Relaxed structures from a DFT study of these cases:
- bis(cyclopentadienyl)ruthenium adsorbed on bare Pt(111)
- the reaction RuCp2 → Ru(C5H5)* + C5H5* (RuCp2 = bis(cyclopentadienyl)ruthenium) on bare Pt(111)
- the reaction RuCp2 → C10H9Ru* + H* (by C-H scission; RuCp2 = bis(cyclopentadienyl)ruthenium) on bare Pt(111)

They can include metastable forms and reference structures, such as a clean host or a free molecule. Learned potentials proposed many of the starting structures, and made any amorphous part.

A slab (C10H10Pt64Ru), relaxed in r2SCAN+rVV10 with the first 32 atoms held:
85
Lattice="11.1024 0 0 -5.5512 9.615 0 0 0 27.5" pbc="T T F"
Pt 0 1.602 6
Pt 2.776 1.602 6
Pt 5.551 1.602 6
Pt 8.327 1.602 6
Pt -1.388 4.006 6
Pt 1.388 4.006 6
Pt 4.163 4.006 6
Pt 6.939 4.006 6
Pt -2.776 6.41 6
Pt 0 6.41 6
Pt 2.776 6.41 6
Pt 5.551 6.41 6
Pt -4.163 8.814 6
Pt -1.388 8.814 6
Pt 1.388 8.814 6
Pt 4.163 8.814 6
Pt 1.388 0.801 8.266
Pt 4.163 0.801 8.266
Pt 6.939 0.801 8.266
Pt 9.715 0.801 8.266
Pt 0 3.205 8.266
Pt 2.776 3.205 8.266
Pt 5.551 3.205 8.266
Pt 8.327 3.205 8.266
Pt -1.388 5.609 8.266
Pt 1.388 5.609 8.266
Pt 4.163 5.609 8.266
Pt 6.939 5.609 8.266
Pt -2.776 8.012 8.266
Pt 0 8.012 8.266
Pt 2.776 8.012 8.266
Pt 5.551 8.012 8.266
Pt 2.787 0.015 10.501
Pt 8.342 0 10.48
Pt 0.036 0.052 10.518
Pt 4.152 2.397 10.504
Pt 6.939 2.406 10.492
Pt -2.732 4.779 10.546
Pt 2.744 4.756 10.533
Pt 5.562 4.796 10.501
Pt -4.136 7.205 10.491
Pt -1.362 7.188 10.533
Pt 1.385 7.189 10.504
Pt 4.189 7.196 10.464
Pt 0 9.613 10.496
Pt -1.356 2.408 10.559
Pt 0.011 4.787 10.58
Pt 1.359 2.437 10.679
Pt 8.303 1.606 12.734
Pt 2.883 6.425 12.689
Pt 1.404 8.817 12.745
Pt 4.191 8.757 12.7
Pt 2.812 1.595 12.822
Pt 5.561 1.591 12.791
Pt 4.228 3.983 12.784
Pt 6.959 4 12.808
Pt -2.766 6.4 12.806
Pt 5.614 6.385 12.797
Pt -4.1 8.776 12.763
Pt -1.365 8.81 12.789
Pt -1.408 4.008 12.94
Pt -0.007 6.414 12.867
Pt -0.002 1.513 13.023
Pt 1.472 4.074 13.124
H 4.983 9.317 14.744
C 0.453 6.164 14.841
C 1.661 5.256 14.908
H 2.652 5.735 14.855
C 10.62 0.771 15.026
H 8.436 1.357 15.139
Ru -0.143 3.229 15.173
H 0.646 7.194 15.175
C 9.436 1.461 15.55
C -0.529 5.466 15.717
H 1.627 0.889 15.807
H -1.547 5.808 15.848
C 0.599 1.206 15.91
C 1.448 4.38 16.066
H 2.252 3.833 16.54
C 9.758 2.157 16.722
C 0.19 4.715 16.671
C 0.056 1.965 16.964
H 9.065 2.695 17.352
H -0.145 4.456 17.666
H 0.608 2.343 17.812

A slab (C10H10Pt64Ru), relaxed in r2SCAN+rVV10 with the first 32 atoms held:
85
Lattice="11.1024 0 0 -5.5512 9.615 0 0 0 27.5" pbc="T T F"
Pt 0 1.602 6
Pt 2.776 1.602 6
Pt 5.551 1.602 6
Pt 8.327 1.602 6
Pt -1.388 4.006 6
Pt 1.388 4.006 6
Pt 4.163 4.006 6
Pt 6.939 4.006 6
Pt -2.776 6.41 6
Pt 0 6.41 6
Pt 2.776 6.41 6
Pt 5.551 6.41 6
Pt -4.163 8.814 6
Pt -1.388 8.814 6
Pt 1.388 8.814 6
Pt 4.163 8.814 6
Pt 1.388 0.801 8.266
Pt 4.163 0.801 8.266
Pt 6.939 0.801 8.266
Pt 9.715 0.801 8.266
Pt 0 3.205 8.266
Pt 2.776 3.205 8.266
Pt 5.551 3.205 8.266
Pt 8.327 3.205 8.266
Pt -1.388 5.609 8.266
Pt 1.388 5.609 8.266
Pt 4.163 5.609 8.266
Pt 6.939 5.609 8.266
Pt -2.776 8.012 8.266
Pt 0 8.012 8.266
Pt 2.776 8.012 8.266
Pt 5.551 8.012 8.266
Pt 1.385 2.395 10.479
Pt 4.174 2.387 10.52
Pt 6.928 2.387 10.52
Pt 9.717 2.395 10.479
Pt -2.778 4.811 10.491
Pt 0 4.848 10.524
Pt 2.778 4.811 10.492
Pt 5.551 4.808 10.499
Pt -4.161 7.211 10.502
Pt 4.161 7.211 10.502
Pt -2.746 9.582 10.539
Pt 2.746 9.582 10.539
Pt 5.551 9.606 10.506
Pt -1.366 7.214 10.579
Pt 1.367 7.214 10.579
Pt 0 9.599 10.562
Pt -1.41 3.972 12.734
Pt 1.41 3.972 12.735
Pt 0 1.59 12.792
Pt 2.743 1.607 12.758
Pt 8.359 1.606 12.757
Pt 4.168 4.008 12.773
Pt 6.935 4.009 12.773
Pt -2.8 6.412 12.779
Pt 2.8 6.412 12.781
Pt 5.551 6.405 12.793
Pt -4.177 8.807 12.803
Pt 4.177 8.807 12.803
Pt 5.551 1.588 12.868
Pt -1.415 8.829 12.935
Pt 1.414 8.829 12.935
Pt 0.001 6.373 12.997
H 0.006 4.603 14.78
C 5.553 1.442 14.9
C 0 5.687 15.002
H 5.556 2.512 15.169
H 3.368 0.907 15.27
H 7.735 0.894 15.263
Ru -0.004 8.193 15.331
H -2.187 6.066 15.433
C 4.405 0.693 15.495
C 6.697 0.685 15.49
H 2.18 6.081 15.455
C -1.159 6.248 15.715
C 1.147 6.258 15.726
C 4.832 0.08 16.692
C 6.271 0.076 16.69
C -0.729 6.837 16.918
C 0.7 6.841 16.926
H -1.36 9.395 17.507
H 1.361 9.389 17.504
H -1.371 7.195 17.707
H 1.331 7.201 17.723

A slab (C10H10Pt64Ru), relaxed in r2SCAN+rVV10 with the first 32 atoms held:
85
Lattice="11.1024 0 0 -5.5512 9.615 0 0 0 27.5" pbc="T T F"
Pt 0 1.602 6
Pt 2.776 1.602 6
Pt 5.551 1.602 6
Pt 8.327 1.602 6
Pt -1.388 4.006 6
Pt 1.388 4.006 6
Pt 4.163 4.006 6
Pt 6.939 4.006 6
Pt -2.776 6.41 6
Pt 0 6.41 6
Pt 2.776 6.41 6
Pt 5.551 6.41 6
Pt -4.163 8.814 6
Pt -1.388 8.814 6
Pt 1.388 8.814 6
Pt 4.163 8.814 6
Pt 1.388 0.801 8.266
Pt 4.163 0.801 8.266
Pt 6.939 0.801 8.266
Pt 9.715 0.801 8.266
Pt 0 3.205 8.266
Pt 2.776 3.205 8.266
Pt 5.551 3.205 8.266
Pt 8.327 3.205 8.266
Pt -1.388 5.609 8.266
Pt 1.388 5.609 8.266
Pt 4.163 5.609 8.266
Pt 6.939 5.609 8.266
Pt -2.776 8.012 8.266
Pt 0 8.012 8.266
Pt 2.776 8.012 8.266
Pt 5.551 8.012 8.266
Pt -0.002 0.003 10.509
Pt 2.776 0.002 10.512
Pt 5.553 0 10.508
Pt 8.33 0.003 10.509
Pt -1.388 2.408 10.508
Pt 1.388 2.405 10.512
Pt 4.162 2.403 10.512
Pt 6.939 2.405 10.511
Pt -2.773 4.807 10.509
Pt -0.003 4.806 10.508
Pt 2.772 4.809 10.509
Pt 5.555 4.809 10.508
Pt -4.162 7.209 10.509
Pt -1.388 7.211 10.511
Pt 1.387 7.208 10.509
Pt 4.164 7.212 10.512
Pt -0.01 1.605 12.795
Pt 2.759 1.615 12.796
Pt 5.568 1.608 12.788
Pt 8.336 1.604 12.795
Pt -1.389 4.008 12.796
Pt 1.383 4.017 12.795
Pt 4.164 4.023 12.781
Pt 6.943 4.014 12.796
Pt -2.778 6.405 12.796
Pt 0.005 6.404 12.795
Pt 2.778 6.413 12.797
Pt 5.551 6.412 12.797
Pt -4.176 8.808 12.781
Pt -1.382 8.799 12.788
Pt 1.402 8.807 12.783
Pt 4.164 8.813 12.797
C 3.146 0.059 15.632
C 5.284 0.963 15.627
C 3.023 1.488 15.588
H 2.098 2.046 15.619
C 4.344 2.047 15.628
H 4.587 3.1 15.617
H -3.223 8.967 15.624
C -1.009 9.349 15.628
H 6.36 1.053 15.658
H -0.586 8.356 15.664
Ru 4.05 0.873 17.436
H 1.765 0.562 19.225
C 2.833 0.715 19.236
C 4.906 1.736 19.247
C 3.5 1.98 19.23
H 5.68 2.488 19.242
H 3.025 2.948 19.213
C 5.11 0.322 19.256
H -1.908 8.244 19.258
C -1.724 9.307 19.256
H 0.512 9.433 19.267

A slab (C10H10Pt64Ru), relaxed in r2SCAN+rVV10 with the first 32 atoms held:
85
Lattice="11.1024 0 0 -5.5512 9.615 0 0 0 27.5" pbc="T T F"
Pt 0 1.602 6
Pt 2.776 1.602 6
Pt 5.551 1.602 6
Pt 8.327 1.602 6
Pt -1.388 4.006 6
Pt 1.388 4.006 6
Pt 4.163 4.006 6
Pt 6.939 4.006 6
Pt -2.776 6.41 6
Pt 0 6.41 6
Pt 2.776 6.41 6
Pt 5.551 6.41 6
Pt -4.163 8.814 6
Pt -1.388 8.814 6
Pt 1.388 8.814 6
Pt 4.163 8.814 6
Pt 1.388 0.801 8.266
Pt 4.163 0.801 8.266
Pt 6.939 0.801 8.266
Pt 9.715 0.801 8.266
Pt 0 3.205 8.266
Pt 2.776 3.205 8.266
Pt 5.551 3.205 8.266
Pt 8.327 3.205 8.266
Pt -1.388 5.609 8.266
Pt 1.388 5.609 8.266
Pt 4.163 5.609 8.266
Pt 6.939 5.609 8.266
Pt -2.776 8.012 8.266
Pt 0 8.012 8.266
Pt 2.776 8.012 8.266
Pt 5.551 8.012 8.266
Pt 5.547 0.001 10.509
Pt 8.33 0.001 10.508
Pt 1.387 2.404 10.513
Pt 4.162 2.4 10.509
Pt 6.938 2.404 10.511
Pt 9.714 2.401 10.509
Pt 0.001 4.807 10.512
Pt 2.773 4.806 10.512
Pt 5.552 4.81 10.508
Pt 8.324 4.81 10.508
Pt -4.164 7.214 10.509
Pt -1.389 7.211 10.511
Pt 1.387 7.213 10.508
Pt 4.163 7.211 10.51
Pt -5.549 9.613 10.508
Pt -2.779 9.613 10.508
Pt -0.007 1.593 12.795
Pt 2.778 1.593 12.795
Pt 5.551 1.603 12.797
Pt 8.323 1.603 12.797
Pt -1.403 3.999 12.78
Pt 1.386 3.987 12.798
Pt 4.174 3.999 12.781
Pt 6.937 4.005 12.797
Pt -2.785 6.41 12.796
Pt -0.014 6.422 12.789
Pt 2.785 6.42 12.786
Pt 5.556 6.41 12.796
Pt -4.165 8.813 12.796
Pt -1.394 8.821 12.795
Pt 1.386 8.829 12.783
Pt 4.165 8.82 12.795
H 1.381 3.201 15.605
C 1.361 4.281 15.581
H -0.836 4.751 15.603
H 3.539 4.83 15.629
C 0.184 5.104 15.622
C 2.506 5.147 15.636
C 0.603 6.476 15.63
C 2.038 6.502 15.644
H -0.045 7.339 15.664
H 2.654 7.389 15.679
Ru 1.328 5.467 17.435
H 1.249 3.144 19.202
C 1.282 4.222 19.223
H 3.479 4.66 19.234
H -0.883 4.794 19.223
C 2.464 5.025 19.239
C 0.153 5.096 19.232
C 0.636 6.44 19.256
C 2.063 6.397 19.261
H 0.029 7.333 19.262
H 2.723 7.25 19.272

A slab (C10H10Pt64Ru), relaxed in r2SCAN+rVV10 with the first 32 atoms held:
85
Lattice="11.1024 0 0 -5.5512 9.615 0 0 0 27.5" pbc="T T F"
Pt 0 1.602 6
Pt 2.776 1.602 6
Pt 5.551 1.602 6
Pt 8.327 1.602 6
Pt -1.388 4.006 6
Pt 1.388 4.006 6
Pt 4.163 4.006 6
Pt 6.939 4.006 6
Pt -2.776 6.41 6
Pt 0 6.41 6
Pt 2.776 6.41 6
Pt 5.551 6.41 6
Pt -4.163 8.814 6
Pt -1.388 8.814 6
Pt 1.388 8.814 6
Pt 4.163 8.814 6
Pt 1.388 0.801 8.266
Pt 4.163 0.801 8.266
Pt 6.939 0.801 8.266
Pt 9.715 0.801 8.266
Pt 0 3.205 8.266
Pt 2.776 3.205 8.266
Pt 5.551 3.205 8.266
Pt 8.327 3.205 8.266
Pt -1.388 5.609 8.266
Pt 1.388 5.609 8.266
Pt 4.163 5.609 8.266
Pt 6.939 5.609 8.266
Pt -2.776 8.012 8.266
Pt 0 8.012 8.266
Pt 2.776 8.012 8.266
Pt 5.551 8.012 8.266
Pt 2.774 -0.001 10.508
Pt 5.553 0.001 10.508
Pt 8.329 0 10.509
Pt -1.386 2.403 10.51
Pt 1.388 2.401 10.507
Pt 4.164 2.404 10.511
Pt 6.941 2.404 10.511
Pt -2.776 4.807 10.509
Pt -0.001 4.808 10.51
Pt 2.778 4.808 10.509
Pt 5.553 4.808 10.511
Pt -4.163 7.211 10.511
Pt -1.387 7.209 10.512
Pt 1.387 7.209 10.512
Pt 4.165 7.212 10.511
Pt -5.551 9.613 10.51
Pt 0.001 1.601 12.792
Pt 2.777 1.602 12.792
Pt 5.553 1.604 12.792
Pt 8.328 1.602 12.794
Pt -1.39 4.005 12.789
Pt 1.392 4.001 12.78
Pt 4.167 4.006 12.793
Pt 6.94 4.006 12.794
Pt -2.776 6.406 12.792
Pt 0.004 6.409 12.803
Pt 2.778 6.412 12.792
Pt 5.552 6.409 12.794
Pt -4.163 8.812 12.793
Pt -1.389 8.817 12.782
Pt 1.393 8.814 12.787
Pt 4.166 8.814 12.794
H -1.605 7.78 15.227
H -0.192 4.242 15.265
H 2.298 5.287 15.333
H 0.903 8.781 15.335
C -1.036 7.975 16.129
C 0.357 4.518 16.157
C 1.675 5.072 16.192
C 0.293 8.5 16.186
Ru 0.281 6.505 17.086
C -0.107 4.392 17.499
C -1.48 7.746 17.464
C 2.026 5.286 17.559
C 0.67 8.597 17.559
H -1.068 4.006 17.801
H -2.443 7.352 17.751
H 2.959 5.693 17.916
H 1.615 8.961 17.931
C -0.426 8.131 18.35
C 0.924 4.867 18.367
H 0.878 4.903 19.445
H -0.453 8.077 19.427

A slab (C10H10Pt64Ru), relaxed in r2SCAN+rVV10 with the first 32 atoms held:
85
Lattice="11.1024 0 0 -5.5512 9.615 0 0 0 27.5" pbc="T T F"
Pt 0 1.602 6
Pt 2.776 1.602 6
Pt 5.551 1.602 6
Pt 8.327 1.602 6
Pt -1.388 4.006 6
Pt 1.388 4.006 6
Pt 4.163 4.006 6
Pt 6.939 4.006 6
Pt -2.776 6.41 6
Pt 0 6.41 6
Pt 2.776 6.41 6
Pt 5.551 6.41 6
Pt -4.163 8.814 6
Pt -1.388 8.814 6
Pt 1.388 8.814 6
Pt 4.163 8.814 6
Pt 1.388 0.801 8.266
Pt 4.163 0.801 8.266
Pt 6.939 0.801 8.266
Pt 9.715 0.801 8.266
Pt 0 3.205 8.266
Pt 2.776 3.205 8.266
Pt 5.551 3.205 8.266
Pt 8.327 3.205 8.266
Pt -1.388 5.609 8.266
Pt 1.388 5.609 8.266
Pt 4.163 5.609 8.266
Pt 6.939 5.609 8.266
Pt -2.776 8.012 8.266
Pt 0 8.012 8.266
Pt 2.776 8.012 8.266
Pt 5.551 8.012 8.266
Pt 5.528 0.035 10.547
Pt 8.316 0.016 10.49
Pt -1.391 2.408 10.486
Pt 1.41 2.384 10.543
Pt 4.139 2.429 10.545
Pt 6.906 2.413 10.528
Pt -0.02 4.807 10.464
Pt 8.297 4.82 10.496
Pt -1.427 7.242 10.51
Pt 1.353 7.225 10.519
Pt 4.123 7.217 10.537
Pt 6.908 7.224 10.499
Pt 5.547 9.613 10.498
Pt 2.791 0.031 10.616
Pt 2.778 4.826 10.583
Pt 5.498 4.811 10.556
Pt 1.245 4.038 12.733
Pt -0.07 1.597 12.787
Pt 8.317 1.67 12.806
Pt -1.476 3.973 12.804
Pt 6.923 4.068 12.774
Pt -0.187 6.289 12.754
Pt -2.878 6.44 12.81
Pt 5.497 6.477 12.812
Pt -4.223 8.811 12.812
Pt 4.129 8.855 12.799
Pt 1.414 8.998 12.781
Pt 5.524 1.663 12.868
Pt 2.619 6.536 12.88
Pt -1.329 8.72 12.912
Pt 2.701 1.587 12.96
Pt 4.075 4.128 12.96
Ru 0.692 7.565 14.673
C 3.598 1.399 14.941
C 4.961 1.991 14.854
C 4.75 3.461 14.938
C 2.626 2.447 14.967
C 3.348 3.737 14.966
H 3.42 0.393 15.299
H 5.517 4.134 15.3
H 1.619 2.347 15.352
H 2.902 4.644 15.352
H 5.757 1.556 15.456
H 0.731 5.156 16.27
H 2.942 6.736 16.32
C 0.751 6.229 16.385
C 1.917 7.062 16.415
H -1.424 6.761 16.453
C -0.393 7.078 16.473
C 0.078 8.432 16.571
C 1.501 8.415 16.557
H 2.153 9.276 16.567
H -0.54 9.311 16.663

A slab (C10H10Pt64Ru), relaxed in r2SCAN+rVV10 with the first 32 atoms held:
85
Lattice="11.1024 0 0 -5.5512 9.615 0 0 0 27.5" pbc="T T F"
Pt 0 1.602 6
Pt 2.776 1.602 6
Pt 5.551 1.602 6
Pt 8.327 1.602 6
Pt -1.388 4.006 6
Pt 1.388 4.006 6
Pt 4.163 4.006 6
Pt 6.939 4.006 6
Pt -2.776 6.41 6
Pt 0 6.41 6
Pt 2.776 6.41 6
Pt 5.551 6.41 6
Pt -4.163 8.814 6
Pt -1.388 8.814 6
Pt 1.388 8.814 6
Pt 4.163 8.814 6
Pt 1.388 0.801 8.266
Pt 4.163 0.801 8.266
Pt 6.939 0.801 8.266
Pt 9.715 0.801 8.266
Pt 0 3.205 8.266
Pt 2.776 3.205 8.266
Pt 5.551 3.205 8.266
Pt 8.327 3.205 8.266
Pt -1.388 5.609 8.266
Pt 1.388 5.609 8.266
Pt 4.163 5.609 8.266
Pt 6.939 5.609 8.266
Pt -2.776 8.012 8.266
Pt 0 8.012 8.266
Pt 2.776 8.012 8.266
Pt 5.551 8.012 8.266
Pt 0.018 0.007 10.514
Pt -1.36 2.393 10.518
Pt 4.17 2.374 10.492
Pt 6.95 2.385 10.496
Pt -2.741 4.78 10.519
Pt 5.571 4.792 10.487
Pt -4.153 7.196 10.493
Pt -1.355 7.169 10.53
Pt 4.143 7.158 10.535
Pt -2.765 9.592 10.494
Pt 0.02 9.578 10.519
Pt 2.783 9.581 10.51
Pt 1.402 2.428 10.592
Pt 0.026 4.779 10.58
Pt 2.758 4.783 10.557
Pt 1.395 7.185 10.565
Pt 8.351 1.567 12.741
Pt 4.262 3.938 12.729
Pt 2.84 1.494 12.806
Pt 5.575 1.556 12.786
Pt 6.967 3.966 12.794
Pt -2.788 6.365 12.807
Pt 5.619 6.365 12.8
Pt -4.128 8.754 12.805
Pt -1.387 8.769 12.787
Pt 4.227 8.761 12.757
Pt 0.023 1.506 12.856
Pt -1.414 3.963 12.877
Pt -0.099 6.372 12.869
Pt 2.891 6.406 12.882
Pt 1.405 8.799 12.865
Pt 1.464 3.834 13.039
C 1.908 5.597 14.377
H 1.438 8.903 14.408
C 0.575 6.081 14.815
H 8.125 1.224 14.99
Ru -0.398 3.003 15.117
C 2.194 4.369 15.066
H 3.181 3.93 15.157
H 0.533 7.093 15.217
H 4.882 9.516 15.335
C 8.952 1.544 15.615
C 10.159 0.825 15.824
C 0.061 5.049 15.762
C 1.139 4.136 16.045
C 8.973 2.721 16.419
H 8.186 3.457 16.485
H -0.66 5.359 16.51
C -0.17 1.529 16.781
H 1.387 3.729 17.018
H 0.795 1.228 17.16
C -0.923 2.681 17.178
H -0.626 3.409 17.918

A slab (C10H10Pt64Ru), relaxed in r2SCAN+rVV10 with the first 32 atoms held:
85
Lattice="11.1024 0 0 -5.5512 9.615 0 0 0 27.5" pbc="T T F"
Pt 0 1.602 6
Pt 2.776 1.602 6
Pt 5.551 1.602 6
Pt 8.327 1.602 6
Pt -1.388 4.006 6
Pt 1.388 4.006 6
Pt 4.163 4.006 6
Pt 6.939 4.006 6
Pt -2.776 6.41 6
Pt 0 6.41 6
Pt 2.776 6.41 6
Pt 5.551 6.41 6
Pt -4.163 8.814 6
Pt -1.388 8.814 6
Pt 1.388 8.814 6
Pt 4.163 8.814 6
Pt 1.388 0.801 8.266
Pt 4.163 0.801 8.266
Pt 6.939 0.801 8.266
Pt 9.715 0.801 8.266
Pt 0 3.205 8.266
Pt 2.776 3.205 8.266
Pt 5.551 3.205 8.266
Pt 8.327 3.205 8.266
Pt -1.388 5.609 8.266
Pt 1.388 5.609 8.266
Pt 4.163 5.609 8.266
Pt 6.939 5.609 8.266
Pt -2.776 8.012 8.266
Pt 0 8.012 8.266
Pt 2.776 8.012 8.266
Pt 5.551 8.012 8.266
Pt 2.762 0.017 10.546
Pt 5.548 0.003 10.545
Pt -1.388 2.406 10.493
Pt 1.402 2.384 10.545
Pt 6.933 2.388 10.515
Pt 0.005 4.821 10.514
Pt 2.801 4.776 10.546
Pt 5.529 4.774 10.54
Pt 8.322 4.798 10.499
Pt -1.404 7.214 10.514
Pt 1.387 7.204 10.527
Pt 4.164 7.197 10.506
Pt 6.93 7.19 10.5
Pt 2.762 9.597 10.519
Pt 5.536 9.607 10.503
Pt 4.153 2.38 10.552
Pt -0.053 1.578 12.79
Pt 8.352 1.578 12.794
Pt -1.397 3.992 12.801
Pt 1.339 4.022 12.76
Pt 6.973 3.995 12.785
Pt -2.814 6.362 12.814
Pt -0.015 6.424 12.836
Pt 2.792 6.37 12.788
Pt 5.535 6.363 12.806
Pt -4.229 8.736 12.774
Pt -1.44 8.77 12.781
Pt 4.154 8.772 12.809
Pt 5.621 1.591 12.862
Pt 4.192 3.93 12.946
Pt 1.425 8.805 12.869
Pt 2.696 1.502 12.958
C 5.234 1.873 14.88
C 2.915 2.378 14.942
C 4.245 3.021 14.855
Ru -0.228 8.219 14.902
C 3.061 0.966 15.064
H 2.018 2.922 15.216
H 0.968 5.501 15.248
H 2.255 0.324 15.401
C 4.495 0.639 15.363
H 6.186 2.082 15.366
H 4.446 3.876 15.505
C 0.638 6.36 15.815
H 2.475 7.622 15.898
H -1.544 5.948 16.111
C 1.44 7.478 16.17
C -0.699 6.601 16.27
H 4.568 0.609 16.459
C 0.626 8.392 16.899
C -0.699 7.84 16.975
H 0.957 9.333 17.308
H -1.554 8.285 17.459
